Relaxed structures: In0.3125Al0.375Ga0.3125As/In0.875Ga0.125As0.125P0.875 on InP(001)

Each layer is strained to the substrate's lattice, and an alloy is one quasirandom cell.

A superlattice of the two layers (Al9As27Ga12In27P21), relaxed in r2SCAN:
96
Lattice="8.3226 0 0 0 8.3226 0 0 0 34.5537" pbc="T T T"
Al 0.038 0 0.652
Ga 4.117 0.004 0.672
Ga 0.027 4.173 0.694
Ga 4.128 4.168 0.739
As 6.261 4.233 2.035
As 6.248 8.261 1.958
As 2.053 4.173 2.135
As 2.068 8.32 2.079
Ga 6.26 6.276 3.436
Al 2.059 2.062 3.453
In 6.269 2.058 3.494
Al 2.063 6.27 3.484
As 4.169 6.25 4.795
As 4.044 2.082 4.856
As 8.317 6.349 4.888
As 0.125 1.982 4.955
Al 0.031 0.003 6.406
In 0.035 4.171 6.399
In 4.125 4.171 6.401
In 4.125 8.32 6.409
As 6.338 0.099 7.829
As 6.241 4.065 7.922
As 1.976 8.309 7.945
As 2.08 4.172 8.039
Al 2.06 2.059 9.342
Ga 6.26 2.059 9.338
Al 2.061 6.261 9.34
In 6.262 6.266 9.336
As 4.158 2.053 10.712
As 0 2.069 10.754
As 0.11 6.25 10.806
As 4.056 6.266 10.761
Ga 0.032 4.161 12.125
Ga 4.124 4.162 12.086
Al 0.026 8.317 12.149
Ga 4.128 8.319 12.143
As 6.232 4.254 13.409
As 2.088 4.143 13.535
As 6.24 8.223 13.455
As 2.075 0.014 13.564
Al 2.084 2.086 14.93
In 6.245 2.097 14.892
Al 2.082 6.231 14.905
Ga 6.238 6.219 14.907
As 0.093 2.105 16.347
As 4.074 2.094 16.339
As 0.011 6.204 16.282
As 4.149 6.214 16.277
In 4.128 4.159 17.928
In 4.165 8.309 17.859
In 8.319 8.309 17.858
In 0.041 4.16 17.964
P 6.242 8.317 19.317
As 2.081 0.077 19.441
P 6.227 4.164 19.372
P 2.107 4.068 19.503
In 6.225 2.057 20.817
In 6.223 6.264 20.823
Ga 2.103 2.091 20.88
In 2.099 6.219 20.895
P 0.09 2.083 22.188
P 4.079 1.986 22.274
P 8.304 6.235 22.284
P 4.178 6.34 22.352
In 0.016 0.02 23.699
Ga 4.146 0.007 23.682
In 0.011 4.137 23.71
In 4.153 4.152 23.692
P 6.131 0.004 25.054
P 2.194 8.312 25.078
P 2.091 4.171 25.175
P 6.235 4.162 25.15
In 2.147 2.055 26.579
In 6.178 2.062 26.566
In 2.105 6.267 26.627
In 6.217 6.262 26.612
P 4.17 2.083 28.109
As 8.316 2.061 28.059
P 4.157 6.238 28.141
P 0.004 6.255 28.094
In 4.184 0.017 29.59
In 4.148 4.141 29.611
In 0.017 4.176 29.603
In 8.3 8.299 29.618
P 2.081 4.056 31.132
P 6.244 4.168 31.059
P 6.233 8.319 31.093
As 2.09 0.109 31.165
In 6.243 2.096 32.542
In 2.09 6.191 32.537
In 6.231 6.231 32.549
Ga 2.08 2.141 32.587
P 0.091 2.101 33.958
P 4.072 2.109 33.965
P 0.013 6.235 33.999
P 4.146 6.225 34.024
